Relaxed structures from a DFT study of interstitial Ni at the Frank partial of interstitial type in Si (Fd-3m)

They can include metastable forms and reference structures, such as a clean host or a free molecule. Learned potentials proposed many of the starting structures, and made any amorphous part.

The defect in the dipole's cell (NiSi624), relaxed in r2SCAN:
625
Lattice="20.0514 -20.3168 -0.0005 20.2121 20.3168 -0.0013 0 0 15.3992" pbc="T T T"
Si 25.358 -12.398 0.019
Si 18.645 -9.762 0.019
Si 14.127 -9.145 0.005
Si 20.891 -9.021 0.038
Si 14.137 -6.758 0.043
Si 25.573 6.789 0.041
Si 18.8 9.02 0.038
Si 25.584 9.182 0.002
Si 21.048 9.77 0.017
Si 14.334 12.401 0.018
Si 25.371 -10.056 0.055
Si 27.656 -9.529 0.098
Si 27.651 -7.148 0.111
Si 20.908 -6.674 0.076
Si 29.918 -6.577 0.12
Si 23.183 -6.002 0.094
Si 16.371 -5.892 0.066
Si 23.211 -3.636 0.131
Si 16.382 -3.514 0.116
Si 25.491 -2.958 0.149
Si 11.797 -2.809 0.12
Si 18.659 -2.737 0.124
Si 21.044 2.75 0.124
Si 28.031 2.916 0.134
Si 23.325 3.528 0.113
Si 16.454 3.604 0.137
Si 23.338 5.911 0.065
Si 16.498 5.98 0.097
Si 9.778 6.559 0.129
Si 18.778 6.669 0.077
Si 12.043 7.139 0.116
Si 12.04 9.52 0.098
Si 14.322 10.056 0.056
Si 29.935 -4.186 0.154
Si 18.707 -0.365 0.188
Si 20.981 0.378 0.185
Si 14.167 2.894 0.165
Si 9.758 4.162 0.175
Si 25.351 -0.558 0.252
Si 27.61 -0.079 0.329
Si 14.173 0.474 0.278
Si 11.913 -0.294 0.425
Ni 29.304 1.134 0.841
Si 8.295 -1.337 1.472
Si 6.008 -1.135 1.598
Si 33.673 1.154 1.597
Si 31.402 1.462 1.611
Si 35.819 -1.936 1.741
Si 33.7 -1.109 1.666
Si 5.949 1.126 1.656
Si 3.839 1.955 1.741
Si 37.803 1.983 1.738
Si 22.079 18.35 1.734
Si 19.738 -19.146 1.753
Si 17.562 -15.991 1.841
Si 6.382 -4.763 1.841
Si 8.501 -3.631 1.841
Si 22.126 16.009 1.836
Si 19.932 19.16 1.752
Si 24.118 -16.063 1.871
Si 19.757 -15.203 1.858
Si 26.443 -13.255 1.943
Si 13.103 -13.161 1.877
Si 19.755 -12.872 1.9
Si 15.282 -12.208 1.894
Si 21.99 -12.146 1.92
Si 15.281 -9.855 1.929
Si 10.811 -9.562 1.895
Si 17.507 -9.01 1.948
Si 10.854 -7.185 1.89
Si 33.322 -4.727 1.892
Si 35.616 -4.24 1.869
Si 31.232 3.764 1.884
Si 6.362 4.737 1.898
Si 33.348 4.84 1.86
Si 28.85 7.231 1.889
Si 22.198 9.03 1.945
Si 28.888 9.606 1.895
Si 24.425 9.89 1.924
Si 17.704 12.155 1.918
Si 24.43 12.248 1.887
Si 19.938 12.885 1.897
Si 26.612 13.228 1.867
Si 13.249 13.262 1.941
Si 19.932 15.216 1.854
Si 28.741 -10.445 2.027
Si 22.01 -9.811 1.96
Si 24.287 -9.188 1.983
Si 31.001 -7.503 2.033
Si 24.307 -6.825 2.017
Si 17.519 -6.65 1.988
Si 26.589 -6.207 2.04
Si 12.977 -6.025 1.972
Si 19.78 -5.882 2.006
Si 12.965 -3.59 2.035
Si 19.81 -3.518 2.046
Si 15.226 -2.734 2.049
Si 24.494 2.749 2.036
Si 19.889 3.529 2.045
Si 26.76 3.623 2.019
Si 19.921 5.893 2.004
Si 26.73 6.058 1.972
Si 13.11 6.205 2.044
Si 22.185 6.668 1.985
Si 15.39 6.827 2.019
Si 8.695 7.493 2.039
Si 15.411 9.19 1.983
Si 17.686 9.819 1.959
Si 10.957 10.437 2.026
Si 26.631 -3.799 2.073
Si 28.921 -3.175 2.122
Si 22.097 -2.793 2.062
Si 22.112 -0.413 2.123
Si 17.569 0.423 2.121
Si 17.599 2.799 2.064
Si 10.793 3.155 2.135
Si 13.072 3.799 2.081
Si 15.303 -0.339 2.175
Si 24.373 0.352 2.183
Si 28.866 -0.743 2.411
Si 10.874 0.718 2.425
Si 8.822 -0.068 3.335
Si 30.889 0.088 3.406
Si 5.029 -1.925 3.545
Si 32.549 -1.588 3.612
Si 2.873 -1.158 3.649
Si 7.149 1.596 3.576
Si 34.642 1.952 3.551
Si 20.753 -18.343 3.683
Si 36.828 -1.139 3.666
Si 2.838 1.155 3.665
Si 36.796 1.175 3.652
Si 18.916 18.357 3.68
Si 20.832 -16.001 3.778
Si 23.048 -15.264 3.798
Si 16.48 -15.221 3.778
Si 23.08 -12.951 3.842
Si 16.438 -12.899 3.815
Si 18.649 -12.095 3.83
Si 11.957 -10.217 3.823
Si 9.705 -6.533 3.805
Si 5.178 -4.213 3.757
Si 9.724 -4.144 3.789
Si 32.248 -3.876 3.822
Si 7.446 3.88 3.82
Si 29.97 4.207 3.813
Si 34.526 4.244 3.771
Si 29.989 6.588 3.815
Si 32.128 7.738 3.804
Si 27.74 10.261 3.82
Si 21.05 12.111 3.825
Si 27.782 12.623 3.798
Si 23.262 12.921 3.808
Si 16.613 12.961 3.839
Si 23.223 15.243 3.766
Si 16.639 15.275 3.796
Si 18.855 16.014 3.775
Si 25.359 -12.396 3.869
Si 25.374 -10.053 3.906
Si 18.652 -9.755 3.87
Si 27.658 -9.525 3.948
Si 14.118 -9.156 3.857
Si 20.9 -9.009 3.888
Si 14.133 -6.765 3.894
Si 20.923 -6.658 3.926
Si 23.203 -5.973 3.944
Si 16.368 -5.896 3.917
Si 23.338 5.911 3.912
Si 16.498 5.98 3.947
Si 18.778 6.669 3.926
Si 25.57 6.796 3.892
Si 18.8 9.02 3.887
Si 25.582 9.187 3.855
Si 12.04 9.52 3.948
Si 21.048 9.77 3.866
Si 14.323 10.056 3.905
Si 14.335 12.401 3.867
Si 27.655 -7.144 3.962
Si 29.922 -6.57 3.975
Si 29.939 -4.179 4.017
Si 23.246 -3.596 3.982
Si 16.38 -3.516 3.967
Si 25.534 -2.89 4.004
Si 11.797 -2.809 3.97
Si 18.658 -2.738 3.975
Si 18.705 -0.366 4.04
Si 20.979 0.377 4.039
Si 21.046 2.75 3.972
Si 27.913 2.834 3.956
Si 14.168 2.894 4.014
Si 23.33 3.528 3.957
Si 16.454 3.604 3.987
Si 9.759 4.162 4.025
Si 9.779 6.558 3.979
Si 12.043 7.139 3.966
Si 25.537 -0.468 4.113
Si 14.173 0.473 4.127
Si 27.806 0.3 4.245
Si 11.912 -0.294 4.275
Si 8.293 -1.336 5.323
Si 6.005 -1.135 5.449
Si 31.388 1.363 5.374
Si 33.746 -1.108 5.535
Si 5.947 1.126 5.506
Si 33.677 1.154 5.461
Si 19.74 -19.147 5.603
Si 35.851 -1.944 5.602
Si 3.837 1.955 5.591
Si 37.806 1.983 5.588
Si 22.079 18.35 5.583
Si 19.931 19.159 5.602
Si 24.118 -16.063 5.72
Si 17.568 -15.992 5.695
Si 19.762 -15.202 5.71
Si 13.085 -13.198 5.724
Si 15.268 -12.225 5.743
Si 10.808 -9.564 5.746
Si 10.854 -7.186 5.74
Si 6.381 -4.763 5.692
Si 33.331 -4.734 5.748
Si 35.625 -4.245 5.721
Si 8.5 -3.631 5.691
Si 31.193 3.665 5.705
Si 6.363 4.737 5.748
Si 33.313 4.793 5.7
Si 28.838 7.231 5.747
Si 28.885 9.607 5.747
Si 24.429 12.249 5.738
Si 19.938 12.884 5.747
Si 26.61 13.229 5.718
Si 19.932 15.216 5.704
Si 22.126 16.008 5.685
Si 26.443 -13.255 5.793
Si 19.758 -12.871 5.75
Si 21.992 -12.145 5.77
Si 15.275 -9.868 5.778
Si 22.012 -9.809 5.81
Si 24.288 -9.184 5.832
Si 17.503 -9.015 5.797
Si 17.519 -6.654 5.837
Si 12.975 -6.026 5.822
Si 26.725 6.05 5.819
Si 22.184 6.667 5.834
Si 22.197 9.03 5.795
Si 15.412 9.19 5.832
Si 17.686 9.819 5.809
Si 24.423 9.892 5.776
Si 17.704 12.155 5.767
Si 13.253 13.257 5.793
Si 28.742 -10.445 5.876
Si 31.003 -7.502 5.884
Si 24.309 -6.821 5.866
Si 26.589 -6.204 5.889
Si 19.781 -5.881 5.854
Si 26.626 -3.796 5.921
Si 12.964 -3.591 5.885
Si 19.813 -3.518 5.894
Si 22.102 -2.788 5.909
Si 15.225 -2.734 5.898
Si 24.48 2.748 5.893
Si 17.6 2.799 5.914
Si 19.89 3.529 5.893
Si 26.742 3.608 5.877
Si 13.073 3.798 5.93
Si 19.921 5.893 5.854
Si 13.111 6.204 5.893
Si 15.391 6.826 5.868
Si 8.696 7.493 5.888
Si 10.957 10.437 5.877
Si 28.905 -3.153 5.969
Si 22.131 -0.411 5.963
Si 15.301 -0.339 6.025
Si 17.566 0.423 5.971
Si 24.401 0.351 6.009
Si 10.793 3.155 5.984
Si 28.819 -0.71 6.262
Si 10.874 0.719 6.274
Si 8.822 -0.067 7.184
Si 30.855 0.077 7.214
Si 5.026 -1.923 7.396
Si 32.533 -1.583 7.446
Si 7.148 1.596 7.426
Si 34.653 1.946 7.407
Si 20.751 -18.343 7.534
Si 2.87 -1.159 7.501
Si 36.844 -1.141 7.527
Si 2.837 1.154 7.516
Si 36.805 1.173 7.505
Si 18.928 18.355 7.537
Si 20.834 -16.002 7.629
Si 23.05 -15.264 7.649
Si 16.47 -15.224 7.623
Si 5.177 -4.212 7.607
Si 9.723 -4.145 7.639
Si 29.968 4.177 7.649
Si 34.515 4.236 7.615
Si 27.781 12.622 7.648
Si 23.222 15.244 7.617
Si 16.643 15.272 7.648
Si 18.858 16.012 7.626
Si 23.081 -12.951 7.691
Si 16.434 -12.902 7.663
Si 25.36 -12.395 7.718
Si 18.646 -12.097 7.678
Si 11.955 -10.225 7.67
Si 18.65 -9.757 7.718
Si 14.116 -9.16 7.705
Si 20.899 -9.01 7.737
Si 14.133 -6.768 7.743
Si 9.704 -6.534 7.655
Si 32.248 -3.873 7.667
Si 7.446 3.879 7.669
Si 29.989 6.568 7.657
Si 25.568 6.787 7.742
Si 32.124 7.728 7.65
Si 18.8 9.02 7.737
Si 25.581 9.181 7.704
Si 21.048 9.769 7.717
Si 27.737 10.259 7.671
Si 21.049 12.111 7.676
Si 14.338 12.397 7.719
Si 23.261 12.922 7.659
Si 16.615 12.958 7.691
Si 25.374 -10.052 7.754
Si 27.659 -9.525 7.797
Si 27.655 -7.143 7.809
Si 20.922 -6.66 7.775
Si 29.919 -6.562 7.82
Si 23.201 -5.973 7.793
Si 16.367 -5.897 7.765
Si 23.244 -3.597 7.831
Si 16.38 -3.517 7.815
Si 11.796 -2.809 7.82
Si 18.659 -2.738 7.822
Si 21.043 2.75 7.823
Si 27.901 2.827 7.818
Si 23.322 3.529 7.812
Si 16.456 3.605 7.837
Si 23.334 5.911 7.764
Si 16.499 5.98 7.797
Si 9.779 6.557 7.828
Si 18.778 6.669 7.776
Si 12.044 7.135 7.814
Si 12.042 9.515 7.795
Si 14.324 10.054 7.756
Si 29.936 -4.164 7.859
Si 25.53 -2.889 7.854
Si 18.709 -0.366 7.884
Si 20.985 0.377 7.879
Si 14.168 2.894 7.865
Si 9.758 4.162 7.875
Si 25.519 -0.466 7.965
Si 14.171 0.474 7.976
Si 11.911 -0.294 8.124
Si 27.779 0.304 8.109
Si 8.294 -1.336 9.172
Si 31.382 1.359 9.184
Si 6.007 -1.134 9.298
Si 33.669 1.153 9.308
Si 35.835 -1.943 9.448
Si 33.726 -1.11 9.379
Si 5.948 1.126 9.356
Si 3.837 1.955 9.441
Si 37.805 1.981 9.443
Si 22.079 18.35 9.439
Si 19.739 -19.147 9.457
Si 17.564 -15.993 9.541
Si 6.381 -4.761 9.542
Si 8.499 -3.63 9.54
Si 31.192 3.658 9.548
Si 33.31 4.79 9.546
Si 22.126 16.009 9.537
Si 19.931 19.159 9.461
Si 24.119 -16.064 9.571
Si 19.758 -15.203 9.557
Si 26.443 -13.256 9.642
Si 13.083 -13.201 9.571
Si 19.756 -12.872 9.598
Si 15.266 -12.227 9.59
Si 21.99 -12.146 9.618
Si 15.273 -9.87 9.626
Si 10.808 -9.567 9.593
Si 17.501 -9.017 9.646
Si 10.854 -7.189 9.588
Si 33.33 -4.733 9.595
Si 35.624 -4.245 9.569
Si 6.363 4.736 9.597
Si 28.841 7.22 9.591
Si 22.197 9.029 9.646
Si 28.886 9.599 9.593
Si 24.424 9.889 9.626
Si 17.704 12.154 9.62
Si 24.429 12.248 9.587
Si 19.938 12.884 9.598
Si 26.609 13.231 9.567
Si 13.252 13.257 9.642
Si 19.933 15.215 9.556
Si 28.741 -10.448 9.724
Si 22.01 -9.812 9.658
Si 24.285 -9.187 9.681
Si 31.004 -7.512 9.722
Si 24.306 -6.824 9.714
Si 17.517 -6.656 9.686
Si 26.586 -6.21 9.736
Si 12.975 -6.028 9.67
Si 19.779 -5.884 9.703
Si 12.964 -3.592 9.734
Si 19.809 -3.52 9.743
Si 15.225 -2.735 9.747
Si 24.474 2.745 9.746
Si 19.892 3.529 9.747
Si 26.736 3.604 9.737
Si 19.921 5.893 9.705
Si 26.724 6.046 9.672
Si 13.111 6.204 9.744
Si 22.185 6.666 9.688
Si 15.391 6.826 9.719
Si 8.695 7.491 9.738
Si 15.411 9.19 9.684
Si 17.686 9.819 9.66
Si 10.958 10.43 9.72
Si 26.622 -3.802 9.766
Si 28.901 -3.16 9.816
Si 22.096 -2.791 9.757
Si 22.117 -0.414 9.812
Si 17.566 0.422 9.816
Si 17.601 2.799 9.765
Si 10.793 3.155 9.834
Si 13.073 3.798 9.78
Si 15.301 -0.34 9.872
Si 24.38 0.348 9.857
Si 28.81 -0.715 10.104
Si 10.875 0.719 10.124
Si 8.823 -0.067 11.034
Si 30.847 0.09 11.038
Si 5.031 -1.924 11.246
Si 32.514 -1.581 11.294
Si 7.149 1.596 11.275
Si 34.637 1.945 11.259
Si 20.752 -18.343 11.386
Si 2.876 -1.158 11.351
Si 36.821 -1.141 11.38
Si 2.838 1.155 11.367
Si 36.792 1.172 11.357
Si 18.911 18.356 11.389
Si 20.831 -16.002 11.477
Si 23.048 -15.266 11.498
Si 16.471 -15.224 11.47
Si 23.078 -12.953 11.54
Si 16.434 -12.903 11.51
Si 18.646 -12.099 11.526
Si 11.955 -10.224 11.519
Si 9.705 -6.532 11.502
Si 5.178 -4.213 11.458
Si 9.724 -4.144 11.488
Si 32.245 -3.875 11.514
Si 7.446 3.88 11.519
Si 29.973 4.175 11.497
Si 34.515 4.237 11.46
Si 29.991 6.568 11.505
Si 32.125 7.73 11.498
Si 27.74 10.26 11.516
Si 21.05 12.111 11.526
Si 27.782 12.623 11.495
Si 23.262 12.921 11.509
Si 16.613 12.96 11.541
Si 23.223 15.243 11.467
Si 16.64 15.275 11.499
Si 18.855 16.013 11.476
Si 25.357 -12.4 11.567
Si 25.37 -10.058 11.603
Si 18.648 -9.759 11.567
Si 27.655 -9.533 11.645
Si 14.116 -9.16 11.554
Si 20.896 -9.014 11.586
Si 14.132 -6.768 11.592
Si 20.917 -6.664 11.624
Si 23.195 -5.981 11.642
Si 16.366 -5.898 11.615
Si 23.339 5.909 11.617
Si 16.498 5.98 11.647
Si 18.778 6.669 11.627
Si 25.573 6.788 11.597
Si 18.8 9.02 11.588
Si 25.583 9.182 11.553
Si 12.04 9.519 11.646
Si 21.048 9.77 11.567
Si 14.323 10.056 11.606
Si 14.334 12.4 11.57
Si 27.65 -7.154 11.656
Si 29.92 -6.594 11.656
Si 29.94 -4.211 11.682
Si 23.234 -3.605 11.678
Si 16.378 -3.518 11.664
Si 25.519 -2.904 11.698
Si 11.797 -2.808 11.669
Si 18.656 -2.739 11.672
Si 18.7 -0.367 11.733
Si 20.97 0.376 11.725
Si 21.047 2.749 11.678
Si 27.905 2.817 11.672
Si 14.168 2.894 11.714
Si 23.334 3.526 11.673
Si 16.455 3.604 11.686
Si 9.759 4.162 11.725
Si 9.779 6.558 11.678
Si 12.043 7.138 11.665
Si 25.496 -0.483 11.802
Si 14.174 0.474 11.826
Si 27.746 0.28 11.941
Si 11.913 -0.294 11.974
Si 8.296 -1.336 13.022
Si 31.356 1.367 13.027
Si 6.009 -1.134 13.148
Si 33.688 -1.106 13.241
Si 5.95 1.127 13.206
Si 33.645 1.156 13.157
Si 19.736 -19.146 13.306
Si 35.806 -1.936 13.304
Si 3.839 1.955 13.291
Si 37.801 1.982 13.29
Si 22.08 18.35 13.285
Si 19.932 19.159 13.305
Si 24.118 -16.063 13.42
Si 17.561 -15.993 13.39
Si 19.756 -15.205 13.406
Si 13.089 -13.192 13.418
Si 19.753 -12.874 13.448
Si 15.271 -12.223 13.438
Si 10.81 -9.562 13.442
Si 10.854 -7.185 13.437
Si 6.383 -4.763 13.391
Si 33.325 -4.727 13.446
Si 35.618 -4.241 13.419
Si 8.501 -3.631 13.39
Si 31.2 3.672 13.4
Si 6.362 4.737 13.447
Si 33.316 4.798 13.391
Si 28.85 7.229 13.441
Si 28.887 9.605 13.439
Si 24.43 12.248 13.437
Si 19.938 12.884 13.447
Si 26.612 13.228 13.417
Si 19.932 15.216 13.405
Si 22.126 16.009 13.386
Si 26.442 -13.255 13.492
Si 21.987 -12.151 13.468
Si 15.275 -9.867 13.475
Si 22.005 -9.817 13.508
Si 24.28 -9.198 13.53
Si 17.502 -9.017 13.495
Si 17.516 -6.655 13.535
Si 12.976 -6.025 13.52
Si 26.735 6.044 13.523
Si 22.184 6.668 13.536
Si 22.198 9.03 13.495
Si 15.411 9.19 13.533
Si 17.685 9.819 13.51
Si 24.425 9.89 13.475
Si 17.703 12.156 13.469
Si 13.248 13.262 13.493
Si 28.74 -10.446 13.576
Si 31 -7.505 13.579
Si 24.295 -6.838 13.563
Si 26.575 -6.231 13.584
Si 19.777 -5.886 13.552
Si 26.606 -3.831 13.608
Si 12.965 -3.59 13.584
Si 19.805 -3.522 13.592
Si 28.899 -3.25 13.625
Si 22.091 -2.797 13.606
Si 15.226 -2.734 13.597
Si 24.5 2.743 13.608
Si 17.599 2.799 13.614
Si 19.889 3.529 13.595
Si 26.78 3.604 13.606
Si 13.073 3.799 13.63
Si 19.921 5.893 13.555
Si 13.111 6.205 13.594
Si 15.39 6.826 13.569
Si 8.695 7.492 13.588
Si 10.957 10.435 13.574
Si 22.096 -0.417 13.655
Si 15.302 -0.339 13.724
Si 24.352 0.343 13.685
Si 17.568 0.423 13.669
Si 10.793 3.155 13.684
Si 28.777 -0.849 13.858
Si 10.876 0.719 13.974
Si 30.737 0.08 14.844
Si 8.824 -0.067 14.884
Si 5.03 -1.924 15.095
Si 7.15 1.596 15.125
Si 34.636 1.957 15.092
Si 20.752 -18.343 15.233
Si 32.457 -1.552 15.155
Si 2.874 -1.158 15.199
Si 36.828 -1.138 15.219
Si 2.838 1.155 15.215
Si 36.79 1.176 15.205
Si 18.915 18.357 15.233
Si 20.831 -16.001 15.327
Si 23.048 -15.265 15.348
Si 16.47 -15.223 15.32
Si 5.178 -4.213 15.307
Si 9.725 -4.145 15.338
Si 34.511 4.248 15.312
Si 32.154 7.769 15.348
Si 27.784 12.621 15.346
Si 23.223 15.243 15.316
Si 16.637 15.277 15.347
Si 18.853 16.014 15.325
Si 23.078 -12.952 15.391
Si 16.432 -12.901 15.361
Si 18.644 -12.101 15.377
Si 11.969 -10.197 15.368
Si 9.706 -6.534 15.353
Si 32.238 -3.859 15.364
Si 7.446 3.88 15.369
Si 30.031 4.27 15.355
Si 30.035 6.632 15.354
Si 27.742 10.257 15.367
Si 21.05 12.112 15.375
Si 23.262 12.922 15.358
Si 16.612 12.962 15.39
